Relaxed structures from a DFT study of a free-standing (10-10) film of 6 cation layers cut from α (corundum, R-3c) Al2O3; indexed on a 4.8 × 4.8 × 13.0 Å cell, bare

They can include metastable forms, forms that only their symmetry keeps from distorting, and reference structures, such as a clean host or a free molecule. Many lattices were held, and may come from another functional. Learned potentials proposed many of the starting structures, and made any amorphous part.

A film (24 Al and 36 O atoms), relaxed in r2SCAN+rVV10:
60
Lattice="4.7496 0 0 0 12.9631 0 0 0 22.4" pbc="T T F"
O 2.829 2.777 6.977
O 1.906 9.258 6.978
O 1.428 5.836 7.501
O 3.309 12.317 7.501
Al 2.481 1.154 7.608
Al 2.256 7.635 7.609
Al 2.322 4.243 7.77
Al 2.415 10.724 7.771
O 0.733 1.097 7.922
O 4.005 7.578 7.923
Al 0.119 6.186 8.839
Al 4.618 12.668 8.838
O 3.469 5.046 8.883
O 1.269 11.527 8.883
O 3.328 1.252 9.194
O 1.501 3.43 9.209
O 1.41 7.733 9.195
O 3.236 9.912 9.209
Al 0.093 2.307 9.256
Al 4.645 8.789 9.256
O 0.846 1.116 10.407
Al 2.422 4.592 10.432
O 3.892 7.598 10.407
Al 2.316 11.075 10.432
O 0.794 5.483 10.531
O 3.943 11.964 10.531
O 3.808 3.213 10.599
O 0.931 9.695 10.599
Al 2.429 1.938 10.682
Al 2.308 8.42 10.683
Al 0.055 0.22 11.718
Al 4.683 6.702 11.718
O 3.305 5.427 11.802
O 1.433 11.909 11.802
O 1.569 3.158 11.869
O 3.169 9.639 11.87
O 3.22 1.043 11.993
Al 4.691 4.048 11.969
O 1.517 7.524 11.993
Al 0.047 10.529 11.969
Al 2.271 6.334 13.144
Al 2.467 12.815 13.144
O 0.953 0.908 13.205
O 0.862 5.21 13.192
O 3.785 7.389 13.206
O 3.876 11.692 13.192
O 3.644 3.595 13.517
O 1.095 10.077 13.517
Al 2.243 2.455 13.561
Al 2.496 8.937 13.562
O 3.108 1.063 14.478
O 1.631 7.545 14.477
Al 0.041 4.399 14.63
Al 4.699 10.881 14.63
Al 0.106 1.008 14.791
Al 4.633 7.489 14.792
O 0.934 2.805 14.9
O 3.805 9.287 14.9
O 4.284 5.866 15.423
O 0.457 12.348 15.422

A film (24 Al and 36 O atoms), relaxed in r2SCAN+rVV10:
60
Lattice="4.7496 0 0 0 12.9631 0 0 0 22.2" pbc="T T F"
O 2.844 2.576 6.984
O 0.933 9.877 7.343
O 1.225 5.435 7.423
O 3.304 12.294 7.491
O 4.016 7.411 7.59
Al 2.449 0.988 7.671
Al 2.195 3.952 7.749
Al 2.485 6.664 7.827
Al 2.237 10.851 7.885
O 0.688 1.066 7.979
Al 0.059 8.939 8.546
O 3.265 5.176 8.744
Al 0.08 6.234 8.823
O 1.453 7.586 8.885
Al 4.6 12.62 8.904
O 3.228 9.794 8.981
O 1.453 11.856 9.131
O 3.294 1.15 9.265
Al 0.066 2.189 9.314
O 1.519 3.273 9.252
O 3.959 7.501 10.081
Al 2.408 8.486 10.285
O 0.984 9.696 10.292
Al 2.384 4.516 10.414
O 0.758 5.398 10.394
O 3.799 3.239 10.486
O 0.758 1.12 10.571
Al 2.315 11.137 10.558
O 3.964 11.906 10.559
Al 2.389 1.858 10.69
Al 4.739 6.786 11.511
O 1.62 7.523 11.63
O 3.163 9.7 11.641
Al 0.063 10.469 11.641
O 3.329 5.405 11.715
O 1.62 3.246 11.807
Al 4.744 4.129 11.786
Al 4.72 0.156 11.916
O 1.394 11.909 11.908
O 3.168 1.142 12.12
O 0.859 5.371 12.949
Al 2.312 6.454 12.888
O 3.833 7.495 12.936
O 0.924 9.75 13.069
O 3.9 11.813 13.219
O 0.926 1.057 13.317
Al 2.527 8.986 13.297
Al 2.299 2.409 13.378
O 3.863 3.468 13.457
Al 2.32 12.667 13.655
O 1.69 7.578 14.222
Al 0.141 10.755 14.314
Al 4.643 1.98 14.374
Al 0.183 4.692 14.451
Al 4.678 7.657 14.53
O 3.113 1.233 14.611
O 3.823 9.313 14.71
O 1.153 3.21 14.777
O 1.446 11.728 14.856
O 4.282 6.068 15.216

A film (24 Al and 36 O atoms), relaxed in r2SCAN+rVV10:
60
Lattice="4.7496 0 0 0 12.9631 0 0 0 22.3" pbc="T T F"
O 2.829 2.716 6.989
O 1.838 9.264 7.01
O 1.417 5.782 7.454
O 3.316 12.296 7.526
Al 2.478 1.107 7.646
Al 2.24 7.608 7.552
Al 2.313 4.193 7.756
O 3.991 7.552 7.843
Al 2.393 10.723 7.808
O 0.731 1.07 7.983
Al 0.11 6.164 8.785
O 3.459 5.023 8.862
O 1.292 11.569 8.932
Al 4.608 12.649 8.903
O 1.401 7.673 9.13
O 3.322 1.199 9.242
O 1.511 3.386 9.207
Al 4.657 8.767 9.168
O 3.231 9.877 9.197
Al 0.109 2.256 9.299
O 3.906 7.568 10.329
Al 2.452 4.546 10.405
O 0.813 1.094 10.514
O 0.794 5.425 10.492
O 0.918 9.682 10.48
Al 2.291 11.092 10.509
O 3.829 3.183 10.587
Al 2.328 8.444 10.561
O 3.923 11.952 10.583
Al 2.44 1.86 10.721
Al 4.726 6.719 11.654
O 1.634 3.2 11.842
Al 0.035 4.102 11.831
O 3.343 5.379 11.809
O 3.132 9.69 11.779
Al 0.013 10.526 11.831
Al 4.746 0.178 11.884
O 1.577 7.499 11.852
O 1.384 11.894 11.883
O 3.182 1.099 12.15
Al 2.317 6.396 13.047
O 0.872 5.312 13.059
O 3.818 7.451 13.087
O 0.931 9.751 13.204
O 0.932 1.026 13.314
O 3.918 11.746 13.257
Al 2.305 2.379 13.414
Al 2.512 8.95 13.445
O 3.863 3.42 13.526
Al 2.335 12.641 13.667
Al 4.649 1.918 14.402
O 1.679 7.54 14.388
Al 0.141 10.738 14.441
Al 0.167 4.619 14.536
O 3.118 1.171 14.632
Al 4.666 7.606 14.672
O 1.155 3.138 14.836
O 3.826 9.288 14.846
O 1.446 11.754 14.908
O 4.262 5.992 15.311
